Relaxed crystal structures

Ba2AuTl (Fm-3m), relaxed in r2SCAN:
{"group": "Fm-3m", "cell": {"a": 8.257}, "sites": [["Ba", "8c", 0.25, 0.25, 0.25], ["Tl", "4a", 0, 0, 0], ["Au", "4b", 0.5, 0.5, 0.5]]}

Ba2AuTl (P4/mmm), relaxed in r2SCAN:
{"group": "P4/mmm", "cell": {"a": 4.032, "c": 8.627}, "sites": [["Ba", "2h", 0.5, 0.5, 0.2302], ["Au", "1a", 0, 0, 0], ["Tl", "1b", 0, 0, 0.5]]}

AcAu (Cmcm), relaxed in r2SCAN:
{"group": "Cmcm", "cell": {"a": 4.175, "b": 11.874, "c": 4.945}, "sites": [["Ac", "4c", 0, 0.1339, 0.25], ["Au", "4c", 0, 0.4118, 0.25]]}

AcAuHg (P-6m2), relaxed in PBE:
{"group": "P-6m2", "cell": {"a": 4.969, "c": 3.91}, "sites": [["Ac", "1a", 0, 0, 0], ["Au", "1d", "1/3", "2/3", 0.5], ["Hg", "1f", "2/3", "1/3", 0.5]]}

Ra2AuTl (Amm2), relaxed in r2SCAN:
{"group": "Amm2", "cell": {"a": 5.131, "b": 5.076, "c": 12.367}, "sites": [["Ra", "2a", 0, 0, 0.137], ["Ra", "2b", 0.5, 0, 0.8535], ["Au", "2a", 0, 0, 0.4293], ["Tl", "2b", 0.5, 0, 0.5575]]}

Ra2AuTl (Pmma), relaxed in r2SCAN:
{"group": "Pmma", "cell": {"a": 5.341, "b": 4.603, "c": 13.022}, "sites": [["Ra", "2e", 0.25, 0, 0.1524], ["Ra", "2f", 0.25, 0.5, 0.623], ["Au", "2e", 0.25, 0, 0.4222], ["Tl", "2f", 0.25, 0.5, 0.9239]]}

Ra2AuTl (Pmma), relaxed in PBEsol:
{"group": "Pmma", "cell": {"a": 5.251, "b": 4.475, "c": 12.813}, "sites": [["Ra", "2e", 0.25, 0, 0.1579], ["Ra", "2f", 0.25, 0.5, 0.623], ["Au", "2e", 0.25, 0, 0.4252], ["Tl", "2f", 0.25, 0.5, 0.9254]]}

Ra4AuHg2Tl (P4/mmm), relaxed in PBE:
{"group": "P4/mmm", "cell": {"a": 8.628, "c": 4.276}, "sites": [["Ra", "4k", 0.2413, 0.2413, 0.5], ["Au", "1a", 0, 0, 0], ["Tl", "1c", 0.5, 0.5, 0], ["Hg", "2f", 0, 0.5, 0]]}

Ra4AuHg2Tl (R-3m), relaxed in PBEsol:
{"group": "R-3m", "cell": {"a": 5.91, "c": 28.875}, "sites": [["Ra", "6c", 0, 0, 0.1203], ["Ra", "6c", 0, 0, 0.3717], ["Au", "3a", 0, 0, 0], ["Tl", "3b", 0, 0, 0.5], ["Hg", "6c", 0, 0, 0.2451]]}

Ra4AuHg2Tl (R-3m), relaxed in r2SCAN:
{"group": "R-3m", "cell": {"a": 6.033, "c": 29.473}, "sites": [["Ra", "6c", 0, 0, 0.1209], ["Ra", "6c", 0, 0, 0.3722], ["Au", "3a", 0, 0, 0], ["Tl", "3b", 0, 0, 0.5], ["Hg", "6c", 0, 0, 0.2453]]}
